Relaxed crystal structures

CaCo3O6 (Cmcm), relaxed in r2SCAN:
{"group": "Cmcm", "cell": {"a": 8.396, "b": 4.851, "c": 10.825}, "sites": [["Ca", "4c", 0, 0.6665, 0.25], ["Co", "4a", 0, 0, 0], ["Co", "8e", 0.3322, 0, 0], ["O", "8f", 0, 0.3361, 0.0891], ["O", "16h", 0.3347, 0.3319, 0.09]]}

Ca5Cr3O13 (P63/m), relaxed in r2SCAN:
{"group": "P6_3/m", "cell": {"a": 9.683, "c": 6.95}, "sites": [["Ca", "4f", "1/3", "2/3", 0.0023], ["Ca", "6h", 0.2252, 1.0051, 0.25], ["Cr", "6h", 0.408, 0.3757, 0.25], ["O", "6h", 0.3284, 0.4942, 0.25], ["O", "6h", 0.6088, 0.4733, 0.25], ["O", "12i", 0.3484, 0.2586, 0.0558], ["O", "2a", 0, 0, 0.25]]}

Ca4ScV3O12 (Ia-3), relaxed in r2SCAN:
{"group": "Ia-3", "cell": {"a": 12.689}, "sites": [["Sc", "8a", 0, 0, 0], ["Ca", "8b", 0.25, 0.25, 0.25], ["Ca", "24d", 0.126, 0, 0.25], ["V", "24d", 0.3768, 0, 0.25], ["O", "48e", 0.9671, 0.0509, 0.155], ["O", "48e", 0.3109, 0.2128, 0.4145]]}

Ca10Cr6BO26 (P-1), relaxed in r2SCAN:
{"group": "P-1", "cell": {"a": 7.011, "b": 9.609, "c": 9.654, "alpha": 119.64, "beta": 91.48, "gamma": 91.16}, "sites": [["Ca", "2i", 0.0046, 0.6524, 0.34], ["Ca", "2i", 0.2377, 0.0045, 0.7388], ["Ca", "2i", 0.2603, 0.2636, 0.2637], ["Ca", "2i", 0.2701, 0.7482, 0.9912], ["Ca", "2i", 0.4966, 0.3425, 0.7021], ["Cr", "2i", 0.2206, 0.3947, 0.0243], ["Cr", "2i", 0.2552, 0.6354, 0.6105], ["Cr", "2i", 0.2657, 0.9777, 0.3631], ["B", "1a", 0, 0, 0], ["O", "2i", 0.0423, 0.7218, 0.6217], ["O", "2i", 0.0469, 0.3367, 0.1084], ["O", "2i", 0.0863, 0.9423, 0.2283], ["O", "2i", 0.1792, 0.0069, 0.9895], ["O", "2i", 0.2163, 0.2974, 0.82], ["O", "2i", 0.2208, 0.6012, 0.1234], ["O", "2i", 0.2274, 0.8748, 0.4624], ["O", "2i", 0.2566, 0.5139, 0.6914], ["O", "2i", 0.2906, 0.1789, 0.4777], ["O", "2i", 0.2978, 0.5419, 0.4104], ["O", "2i", 0.4136, 0.7878, 0.7274], ["O", "2i", 0.4311, 0.3536, 0.0876], ["O", "2i", 0.4566, 0.8912, 0.248]]}

LiCa4La6V6O26 (P-3), relaxed in r2SCAN:
{"group": "P-3", "cell": {"a": 9.899, "c": 7.21}, "sites": [["Ca", "2d", "1/3", "2/3", -0.0051], ["Ca", "2d", "1/3", "2/3", 0.4897], ["La", "6g", 0.2401, 0.9937, 0.2425], ["V", "6g", 0.4018, 0.377, 0.2566], ["O", "6g", 0.3096, 0.4877, 0.2486], ["O", "6g", 0.6065, 0.4703, 0.2713], ["O", "6g", 0.3497, 0.2496, 0.0612], ["O", "6g", 0.3104, 0.2362, 0.4357], ["O", "2c", 0, 0, 0.2498], ["Li", "1b", 0, 0, 0.5]]}

LiSr6Ca4Cr6O26 (P-3), relaxed in r2SCAN:
{"group": "P-3", "cell": {"a": 9.91, "c": 7.231}, "sites": [["Ca", "2d", "1/3", "2/3", -0.0095], ["Ca", "2d", "1/3", "2/3", 0.4891], ["Sr", "6g", 0.2377, 0.9951, 0.2389], ["Cr", "6g", 0.4117, 0.3768, 0.256], ["O", "6g", 0.354, 0.5106, 0.2447], ["O", "6g", 0.6085, 0.4656, 0.2674], ["O", "6g", 0.3609, 0.2614, 0.0673], ["O", "6g", 0.3367, 0.2548, 0.4351], ["O", "2c", 0, 0, 0.2592], ["Li", "1b", 0, 0, 0.5]]}

CaCo4O8 (F-43m), no spin, relaxed in r2SCAN:
{"group": "F-43m", "cell": {"a": 8.209}, "sites": [["Ca", "4a", 0, 0, 0], ["Co", "16e", 0.6232, 0.6232, 0.6232], ["O", "16e", 0.8526, 0.8526, 0.8526], ["O", "16e", 0.3946, 0.3946, 0.3946]]}

CaNi3GeO8 (R-3m), relaxed in r2SCAN:
{"group": "R-3m", "cell": {"a": 5.67, "c": 16.343}, "sites": [["Ge", "3a", 0, 0, 0], ["Ca", "3b", 0, 0, 0.5], ["Ni", "9e", 0.5, 0, 0], ["O", "6c", 0, 0, 0.2779], ["O", "18h", 0.5028, 0.4972, 0.2713]]}

Ca2Ni6AlO14 (P21/m), relaxed in r2SCAN:
{"group": "P2_1/m", "cell": {"a": 7.318, "b": 11.18, "c": 7.424, "beta": 118.83}, "sites": [["Ca", "2e", 0.0049, 0.25, 0.0059], ["Ca", "2e", 0.3242, 0.25, 0.6584], ["Ni", "4f", 0.142, 0.5019, 0.4267], ["Ni", "4f", 0.2844, 0.5025, 0.8546], ["Ni", "4f", 0.428, 0.0022, 0.2838], ["Al", "2a", 0, 0, 0], ["O", "4f", 0.0444, 0.5886, 0.8098], ["O", "4f", 0.0851, 0.0911, 0.6011], ["O", "4f", 0.1895, 0.5896, 0.2333], ["O", "4f", 0.2314, 0.0906, 0.0393], ["O", "4f", 0.3309, 0.5847, 0.6601], ["O", "4f", 0.3719, 0.0882, 0.4703], ["O", "4f", 0.4906, 0.591, 0.1143]]}

CaNi4O8 (F-43m), no spin, relaxed in r2SCAN:
{"group": "F-43m", "cell": {"a": 8.276}, "sites": [["Ca", "4a", 0, 0, 0], ["Ni", "16e", 0.6227, 0.6227, 0.6227], ["O", "16e", 0.8524, 0.8524, 0.8524], ["O", "16e", 0.3933, 0.3933, 0.3933]]}

Ca2La3V3O13 (P63/m), relaxed in r2SCAN:
{"group": "P6_3/m", "cell": {"a": 9.892, "c": 7.165}, "sites": [["Ca", "4f", "1/3", "2/3", 0.0022], ["La", "6h", 0.232, 0.9948, 0.25], ["V", "6h", 0.4057, 0.3799, 0.25], ["O", "6h", 0.3136, 0.4898, 0.25], ["O", "6h", 0.6094, 0.4719, 0.25], ["O", "12i", 0.3355, 0.2479, 0.061], ["O", "2a", 0, 0, 0.25]]}
